Relaxed structures from a DFT study of an interstitial N2 molecule in amorphous In-Zn oxide (In:Zn = 5:1)

They can include metastable forms and reference structures, such as a clean host or a free molecule. Learned potentials proposed many of the starting structures, and made any amorphous part.

A periodic cell (In60N2O102Zn12), relaxed in r2SCAN:
176
Lattice="13.2354 0 0 0 13.2354 0 0 0 13.2354" pbc="T T T"
O 3.409 4.258 0.149
In 6.849 6.21 0.368
O 8.393 1.873 0.65
O 0.814 11.757 0.578
In 7.6 13.143 0.571
O 11.589 10.372 0.725
In 12.949 3.168 0.773
O 4.806 6.959 0.755
O 9.123 8.672 0.872
O 6.663 4.146 1.086
O 5.568 12.883 1.062
O 0.085 1.091 1.212
O 11.069 6.247 1.177
In 11.221 8.36 1.246
In 4.179 8.951 1.229
O 1.961 9.234 1.327
Zn 4.868 3.47 1.372
O 1.683 6.306 1.364
In 12.11 12.366 1.44
O 3.441 2.017 1.479
O 6.354 9.401 1.809
O 3.969 10.961 1.808
Zn 2.438 4.673 1.895
O 10.444 13.165 2.34
In 7.759 2.932 2.424
In 1.897 11.187 2.408
O 7.791 12.094 2.41
O 0.94 3.599 2.497
O 7.051 6.679 2.475
O 11.422 3.45 2.647
In 8.162 8.492 2.654
In 4.419 0.702 2.786
In 1.583 1.569 2.767
O 4.176 4.66 2.836
In 1.426 7.713 2.789
In 10.403 5.368 2.867
In 5.933 11.227 2.857
In 5.029 6.49 3.025
O 12.507 8.166 3.043
O 2.539 13.002 3.051
O 3.629 7.995 3.198
O 5.899 2.28 3.343
O 13.132 11.831 3.252
In 10.756 1.63 3.436
O 8.663 4.479 3.452
O 8.688 1.67 3.825
O 9.578 7.248 3.765
In 9.332 12.118 3.84
O 12.969 1.572 3.97
O 1.506 9.613 4.005
O 10.493 10.401 3.97
In 12.553 10.012 4.156
O 3.135 2.051 4.282
In 12.862 3.66 4.338
O 7.845 9.64 4.324
O 5.404 12.831 4.318
Zn 4.39 3.486 4.384
O 1.094 6.257 4.388
In 7.929 6.036 4.607
O 5.16 10.154 4.559
O 11.392 5.214 4.736
In 6.97 0.974 4.8
In 3.325 9.263 4.91
O 5.94 6.66 4.995
O 10.775 0.179 5.121
In 12.461 6.927 5.057
In 12.855 13.056 5.082
In 9.645 9.064 5.362
O 8.043 12.534 5.473
In 6.393 8.705 5.612
O 3.782 4.763 5.711
O 11.727 8.681 5.812
O 13.056 11.118 5.95
Zn 2.346 1.912 5.996
Zn 5.079 11.578 5.962
O 11.3 2.922 6.143
O 0.911 3.413 6.076
O 8.294 7.675 6.134
In 1.812 5.344 6.173
O 1.263 0.352 6.254
O 6.389 2.267 6.346
Zn 10.156 4.459 6.289
O 8.184 4.872 6.373
O 4.217 8.16 6.475
O 3.246 10.716 6.547
N 1.478 8.124 6.63
In 10.237 1.185 6.896
In 4.786 6.123 6.911
O 13.167 6.059 6.886
O 6.591 10.071 7.102
In 1.595 11.807 7.137
O 9.822 10.301 7.245
N 0.93 8.819 7.276
In 7.948 11.647 7.381
In 11.957 10.097 7.463
O 5.624 12.513 7.61
O 3.337 1.965 7.708
In 12.841 2.806 7.725
In 5.256 1.278 7.754
In 7.246 3.567 7.816
O 12.097 0.841 7.859
O 10.277 5.645 7.886
In 8.372 6.593 7.87
O 2.797 5.787 8.03
Zn 3.804 9.335 7.975
O 9.038 0.013 8.107
O 6.229 7.104 8.144
O 9.229 2.784 8.16
O 5.287 4.462 8.409
In 12.076 6.312 8.599
O 0.034 11.353 8.562
O 11.504 8.526 8.855
Zn 6.694 9.121 8.863
In 3.297 3.795 8.972
O 2.803 12.254 8.976
O 1.228 2.756 9.136
O 6.61 1.853 9.264
O 12.125 4.116 9.316
O 7.913 5.074 9.33
Zn 4.8 11.774 9.275
O 8.391 8.048 9.422
O 2.4 9.03 9.373
In 9.663 9.756 9.394
O 7.807 10.826 9.444
O 4.979 9.848 9.452
In 2.231 0.94 9.649
In 9.946 4.222 9.641
In 8.683 1.297 9.716
In 11.918 12.975 9.66
In 2.212 6.894 9.814
In 6.019 5.886 9.911
O 0.151 6.753 10.122
In 1.435 10.95 10.126
O 10.65 11.42 10.209
O 10.726 1.284 10.375
O 3.772 2.15 10.369
O 4.362 7.038 10.478
O 2.449 4.879 10.644
O 0.615 13.108 10.601
In 0.512 3.952 10.833
O 10.614 6.042 10.783
Zn 5.604 1.214 10.888
In 12.158 8.299 10.912
Zn 7.422 11.945 10.93
O 5.465 12.479 10.988
O 8.893 3.052 11.113
In 3.899 9.046 11.101
O 13.086 10.137 11.189
In 8.928 7.213 11.352
O 10.175 8.966 11.437
O 8.102 0.425 11.6
O 5.91 5.123 11.841
O 2.643 10.623 11.844
O 2.329 7.52 11.984
O 7.095 7.774 12.123
O 2.961 0.25 12.302
O 1.115 2.461 12.267
In 3.807 5.95 12.322
In 10.464 11.013 12.281
In 10.063 1.441 12.381
In 7.274 3.439 12.374
O 5.591 2.196 12.519
In 3.377 2.329 12.532
In 0.891 0.311 12.649
O 13.012 4.91 12.58
O 5.109 9.88 12.647
In 10.796 5.098 12.702
O 8.669 5.486 12.709
O 8.261 11.271 12.666
O 11.248 12.939 12.772
In 4.248 11.919 12.851
Zn 0.784 6.563 12.958
O 12.726 8.024 12.952
In 0.804 9.8 12.973
O 11.109 3.086 13.055
In 7.241 9.55 13.144

A periodic cell (In60N2O102Zn12), relaxed in HSE06:
176
Lattice="13.2354 0 0 0 13.2354 0 0 0 13.2354" pbc="T T T"
O 3.397 4.272 0.122
In 6.856 6.213 0.359
O 0.799 11.73 0.564
In 7.6 13.13 0.577
O 8.379 1.849 0.662
In 12.949 3.138 0.749
O 4.811 6.968 0.743
O 11.542 10.376 0.723
O 9.136 8.687 0.908
O 6.667 4.144 1.065
O 5.576 12.881 1.053
O 0.092 1.073 1.189
O 11.053 6.246 1.194
In 11.233 8.362 1.237
In 4.196 8.954 1.229
O 1.985 9.235 1.318
Zn 4.859 3.505 1.361
O 1.633 6.311 1.394
In 12.1 12.347 1.427
O 3.446 2.049 1.477
O 6.359 9.41 1.817
O 3.977 10.958 1.797
Zn 2.415 4.677 1.874
In 7.744 2.937 2.416
O 7.037 6.683 2.45
In 1.903 11.19 2.389
O 7.792 12.079 2.407
O 10.474 13.125 2.403
O 0.91 3.586 2.478
O 11.388 3.424 2.695
In 8.159 8.466 2.661
In 4.419 0.723 2.766
In 1.578 1.574 2.755
O 4.163 4.689 2.821
In 1.438 7.737 2.796
In 5.925 11.238 2.845
In 10.401 5.357 2.882
In 5.036 6.501 3.021
O 12.516 8.188 3.036
O 2.545 13.017 2.977
O 3.651 8.007 3.189
O 13.136 11.809 3.235
O 5.895 2.285 3.334
In 10.726 1.609 3.45
O 8.639 4.496 3.426
O 8.666 1.675 3.807
O 9.559 7.221 3.784
In 9.319 12.089 3.847
O 12.972 1.551 3.955
O 1.537 9.636 3.99
O 10.501 10.408 4.03
In 12.558 10.005 4.154
O 3.111 2.05 4.276
O 7.865 9.6 4.328
O 5.405 12.848 4.287
Zn 4.339 3.505 4.361
In 12.83 3.613 4.35
O 1.136 6.354 4.443
In 7.931 6.025 4.624
O 5.178 10.168 4.559
O 11.423 5.217 4.73
In 6.97 0.974 4.788
In 3.349 9.272 4.896
O 5.96 6.668 4.981
In 12.845 13.032 5.043
In 12.482 6.922 5.075
O 10.782 0.207 5.156
In 9.653 9.039 5.371
O 8.033 12.527 5.46
In 6.407 8.712 5.615
O 3.771 4.793 5.702
O 11.731 8.666 5.813
O 13.043 11.109 5.94
Zn 5.083 11.592 5.949
Zn 2.318 1.9 5.994
O 0.896 3.426 6.071
O 1.242 0.327 6.223
O 11.312 2.932 6.181
In 1.804 5.347 6.184
O 8.299 7.67 6.156
Zn 10.179 4.477 6.316
O 6.424 2.249 6.353
O 8.203 4.869 6.38
O 4.252 8.171 6.452
O 3.231 10.712 6.538
N 1.521 8.162 6.646
In 10.272 1.19 6.939
In 4.78 6.131 6.901
O 13.162 6.053 6.905
O 6.623 10.083 7.093
In 1.584 11.8 7.117
N 0.893 8.777 7.286
O 9.835 10.297 7.254
In 7.983 11.646 7.369
In 11.953 10.095 7.457
O 5.593 12.532 7.596
In 5.26 1.291 7.739
O 3.346 1.976 7.695
In 12.84 2.828 7.744
In 7.26 3.561 7.811
O 12.103 0.87 7.931
O 10.277 5.656 7.916
In 8.367 6.591 7.883
O 2.801 5.791 8.028
Zn 3.808 9.33 7.961
O 9.024 0.035 8.098
O 6.224 7.083 8.139
O 9.236 2.788 8.188
O 5.279 4.45 8.4
O 0.053 11.331 8.546
In 12.077 6.312 8.615
O 11.498 8.54 8.862
Zn 6.713 9.141 8.854
In 3.295 3.789 8.968
O 2.78 12.267 8.962
O 1.226 2.753 9.128
O 6.602 1.852 9.252
O 12.13 4.118 9.336
O 7.899 5.065 9.316
Zn 4.786 11.779 9.257
O 8.394 8.046 9.427
O 2.422 9.015 9.373
In 9.673 9.753 9.401
O 4.987 9.851 9.437
O 7.837 10.836 9.434
In 2.208 0.942 9.626
In 8.674 1.299 9.725
In 9.935 4.229 9.656
In 11.917 12.98 9.705
In 2.211 6.889 9.822
In 6.002 5.866 9.887
O 0.147 6.794 10.111
In 1.455 10.939 10.102
O 10.688 11.395 10.233
O 10.698 1.26 10.409
O 3.737 2.132 10.366
O 4.367 7.034 10.483
O 2.434 4.874 10.615
O 0.62 13.109 10.617
In 0.522 3.939 10.837
O 10.596 6.011 10.801
Zn 5.595 1.208 10.879
In 12.168 8.333 10.908
Zn 7.402 11.94 10.926
O 5.45 12.473 10.976
O 8.878 3.058 11.123
In 3.92 9.045 11.083
O 13.144 10.123 11.183
In 8.935 7.214 11.352
O 10.181 8.958 11.436
O 8.08 0.424 11.591
O 5.923 5.142 11.825
O 2.669 10.621 11.817
O 2.332 7.5 11.982
O 7.128 7.786 12.151
O 1.119 2.447 12.26
In 3.824 5.965 12.321
In 10.423 11.014 12.299
O 2.99 0.247 12.362
In 10.035 1.455 12.397
In 7.256 3.45 12.359
O 5.577 2.227 12.483
In 3.38 2.331 12.53
O 13.005 4.887 12.574
O 5.112 9.868 12.646
In 0.94 0.289 12.661
In 10.79 5.097 12.722
O 8.673 5.502 12.711
O 8.236 11.264 12.664
In 4.27 11.907 12.847
O 11.153 12.936 12.82
O 12.73 8.042 12.946
In 0.862 9.781 12.949
Zn 0.769 6.556 12.967
O 11.089 3.089 13.089
In 7.248 9.545 13.17
